Relaxed structures: Im-3m Na(100) on I41/a BaWO4(001)

9 cells of Na(100) on 5 of BaWO4(001), with [010] along [120]; the film is strained by −0.1% and −0.1% in the plane and +0.6% along its normal. The learned potential PET-MAD placed the film on the substrate, for up to three pairs of terminations. DFT then relaxed up to 6 Å on each side of the interface, with the rest of the substrate held and the rest of the film rigid, and the same atoms of each slab alone.

The interface (Ba30Na54O120W30), relaxed in r2SCAN+rVV10:
234
Lattice="5.609 11.2181 0 -11.2181 5.609 0 0 0 44.8" pbc="T T F"
O -1.224 2.014 7.26
O -4.401 3.602 7.26
O 1.208 3.602 7.26
O -6.833 7.623 7.26
O -1.224 7.623 7.26
O -4.401 9.211 7.26
O 1.208 9.211 7.26
O -6.833 13.232 7.26
O -1.224 13.232 7.26
O -4.401 14.82 7.26
Ba -8.413 5.607 8.18
Ba -2.804 5.607 8.18
Ba -8.413 11.217 8.18
Ba -2.804 11.217 8.18
Ba 2.805 11.217 8.18
W -0.004 2.802 8.265
W -5.613 8.411 8.265
W -0.004 8.411 8.265
W -5.613 14.02 8.265
W -0.004 14.02 8.265
O -6.423 4.106 9.21
O -0.814 4.106 9.21
O -10.408 7.102 9.199
O -4.799 7.102 9.199
O 0.81 7.102 9.199
O -6.423 9.715 9.21
O -0.814 9.715 9.21
O 4.795 9.715 9.21
O -4.799 12.711 9.199
O 0.81 12.711 9.199
O -2.076 1.507 10.336
O -3.533 4.098 10.334
O -7.685 7.116 10.336
O -2.076 7.116 10.336
O 3.533 7.116 10.336
O -9.142 9.707 10.334
O -3.533 9.707 10.334
O 2.076 9.707 10.334
O -2.076 12.725 10.336
O -3.533 15.316 10.334
Ba 0.001 0 11.322
W -2.804 2.803 11.324
Ba -5.608 5.609 11.322
Ba 0.001 5.609 11.322
W -8.413 8.412 11.324
W -2.804 8.412 11.324
W 2.805 8.412 11.324
Ba -5.608 11.218 11.322
Ba 0.001 11.218 11.322
W -2.804 14.021 11.324
O -4.1 2.088 12.321
O -1.509 3.521 12.321
O -9.709 7.697 12.321
O -4.1 7.697 12.321
O 1.509 7.697 12.321
O -7.118 9.13 12.321
O -1.509 9.13 12.321
O 4.1 9.13 12.321
O -4.1 13.306 12.321
O -1.509 14.739 12.321
O -9.709 4.892 13.462
O -4.1 4.892 13.462
O 1.509 4.892 13.462
O -7.118 6.326 13.462
O -1.509 6.326 13.462
O -4.1 10.501 13.462
O 1.509 10.501 13.462
O -7.118 11.935 13.462
O -1.509 11.935 13.462
O 4.1 11.935 13.462
Ba -5.609 2.804 14.461
Ba 0 2.804 14.461
W -8.414 5.609 14.461
W -2.804 5.609 14.461
W 2.804 5.609 14.461
Ba -5.609 8.414 14.461
Ba 0 8.414 14.461
W -2.805 11.218 14.461
W 2.805 11.218 14.461
Ba -5.609 14.023 14.461
O -7.697 4.314 15.461
O -2.088 4.314 15.461
O -9.13 6.904 15.461
O -3.521 6.904 15.461
O 2.088 6.904 15.461
O -7.697 9.923 15.461
O -2.088 9.923 15.461
O 3.521 9.923 15.461
O -3.521 12.514 15.461
O 2.088 12.513 15.461
O -0.717 1.295 16.602
O -4.892 4.314 16.602
O 0.717 4.314 16.602
O -6.326 6.904 16.602
O -0.717 6.904 16.602
O -4.892 9.923 16.602
O 0.717 9.923 16.602
O -6.326 12.514 16.602
O -0.717 12.514 16.602
O -4.892 15.532 16.602
W 0 0 17.602
Ba -2.804 2.804 17.602
W -5.609 5.609 17.602
W 0 5.609 17.602
Ba -8.414 8.414 17.602
Ba -2.805 8.414 17.602
Ba 2.804 8.414 17.602
W -5.609 11.218 17.602
W 0 11.218 17.602
Ba -2.804 14.023 17.602
O -6.904 4.892 18.602
O -1.295 4.892 18.602
O -9.923 6.326 18.602
O -4.314 6.326 18.602
O 1.295 6.326 18.602
O -6.904 10.501 18.602
O -1.295 10.501 18.602
O 4.314 10.501 18.602
O -4.314 11.935 18.602
O 1.295 11.935 18.602
O -1.295 2.088 19.742
O -4.314 3.521 19.742
O 1.295 3.521 19.742
O -6.904 7.697 19.742
O -1.295 7.697 19.742
O -4.314 9.13 19.742
O 1.295 9.13 19.742
O -6.904 13.306 19.742
O -1.295 13.306 19.742
O -4.314 14.739 19.742
W -0.002 2.816 20.739
Ba -8.403 5.616 20.7
Ba -2.808 5.597 20.739
W -5.606 8.405 20.741
W 0 8.415 20.74
Ba -8.402 11.236 20.733
Ba -2.815 11.195 20.713
Ba 2.809 11.232 20.739
W -5.609 14.029 20.746
W 0.004 14.008 20.741
O 0.748 1.54 21.733
O -4.911 7.103 21.747
O 0.726 7.128 21.746
O -6.339 9.683 21.748
O -0.737 9.697 21.739
O -4.868 12.738 21.74
O 0.739 12.72 21.735
O -6.357 15.322 21.732
O -6.339 4.069 21.753
O -0.693 4.114 21.755
O -3.635 15.287 22.692
O 1.986 9.742 22.838
O -2.001 12.667 22.77
O -7.565 12.809 22.817
O -1.965 1.533 22.882
O -3.563 4.09 22.882
O -7.743 7.031 22.894
O -2.08 7.073 22.859
O -3.588 9.714 22.852
O -9.064 9.811 22.908
W -2.849 13.986 23.654
Ba -11.11 5.631 23.841
W -8.4 8.418 23.829
W -2.861 8.382 23.811
W 2.86 8.49 23.784
W -2.775 2.805 23.855
Ba -5.647 5.526 23.909
Ba 0.032 5.673 23.899
Ba -5.648 11.213 23.898
Ba -0.047 11.199 23.891
O -4.054 13.269 24.732
O -1.692 14.771 24.747
O -4.028 2.018 24.84
O -4.144 7.663 24.806
O -9.73 7.809 24.836
O -1.595 9.086 24.839
O 4.048 9.315 24.819
O -1.586 3.602 24.926
O 1.707 7.661 24.852
O -7.072 8.997 24.851
Na 0.205 2.901 26.632
Na -5.705 8.117 26.567
Na -2.775 14.345 26.87
Na -2.576 5.043 27.024
Na 2.426 7.058 27.044
Na -1.003 8.875 27.068
Na 4.216 10.237 27.06
Na 1.243 12.899 27.131
Na -4.407 11.158 27.701
Na -5.656 4.655 28.846
Na -9.355 6.132 28.844
Na -7.625 9.884 29.028
Na -0.032 5.943 29.224
Na -3.62 7.941 29.347
Na -1.531 11.766 29.301
Na -1.771 2.238 29.395
Na 1.742 9.915 29.413
Na -5.712 13.703 29.419
Na -2.733 14.61 31.191
Na -2.84 5.136 31.337
Na 2.768 7.024 31.335
Na -6.59 7.131 31.28
Na -4.662 10.796 31.343
Na 1.008 3.264 31.358
Na -0.934 8.873 31.405
Na 4.739 10.818 31.407
Na 0.969 12.86 31.373
Na -1.855 2.401 33.429
Na -5.594 4.271 33.429
Na -9.334 6.141 33.429
Na 0.015 6.141 33.429
Na -3.725 8.011 33.429
Na -7.464 9.88 33.429
Na 1.884 9.88 33.429
Na -1.855 11.75 33.429
Na -5.594 13.62 33.429
Na 0.941 3.326 35.519
Na -2.798 5.196 35.519
Na -6.537 7.065 35.519
Na 2.811 7.065 35.519
Na -0.928 8.935 35.519
Na -4.668 10.805 35.519
Na 4.681 10.805 35.519
Na 0.942 12.674 35.519
Na -2.798 14.544 35.519
Na -1.861 2.395 37.638
Na -5.6 4.264 37.638
Na -9.34 6.134 37.638
Na 0.009 6.134 37.638
Na -3.731 8.004 37.638
Na -7.47 9.873 37.638
Na 1.878 9.873 37.638
Na -1.861 11.743 37.638
Na -5.6 13.613 37.638

The strained slab of Im-3m Na(100) alone (Na54), relaxed in r2SCAN+rVV10:
54
Lattice="5.609 11.2181 0 -11.2181 5.609 0 0 0 24" pbc="T T F"
Na 0.961 3.34 6.747
Na -2.777 5.222 6.743
Na -6.519 7.09 6.742
Na 2.832 7.082 6.73
Na -0.906 8.951 6.741
Na -4.648 10.815 6.731
Na 4.684 10.825 6.748
Na 0.945 12.688 6.735
Na -2.794 14.567 6.729
Na -1.863 2.413 8.901
Na -5.596 4.28 8.897
Na -9.329 6.141 8.901
Na 0.028 6.158 8.901
Na -3.715 8.021 8.901
Na -7.455 9.896 8.903
Na 1.881 9.881 8.902
Na -1.851 11.76 8.898
Na -5.593 13.624 8.896
Na 0.949 3.339 10.965
Na -2.789 5.213 10.97
Na -6.529 7.083 10.973
Na 2.823 7.085 10.979
Na -0.924 8.954 10.979
Na -4.651 10.821 10.973
Na 4.687 10.824 10.964
Na 0.947 12.693 10.976
Na -2.792 14.56 10.975
Na -1.855 2.411 13.062
Na -5.594 4.28 13.062
Na -9.334 6.15 13.062
Na 0.014 6.15 13.062
Na -3.725 8.02 13.062
Na -7.464 9.889 13.062
Na 1.884 9.889 13.062
Na -1.855 11.759 13.062
Na -5.594 13.629 13.062
Na 0.941 3.335 15.152
Na -2.798 5.205 15.152
Na -6.537 7.075 15.152
Na 2.811 7.075 15.152
Na -0.929 8.944 15.152
Na -4.668 10.814 15.152
Na 4.681 10.814 15.152
Na 0.941 12.684 15.152
Na -2.798 14.553 15.152
Na -1.861 2.404 17.271
Na -5.601 4.274 17.271
Na -9.34 6.143 17.271
Na 0.008 6.143 17.271
Na -3.731 8.013 17.271
Na -7.47 9.883 17.271
Na 1.878 9.883 17.271
Na -1.861 11.752 17.271
Na -5.601 13.622 17.271
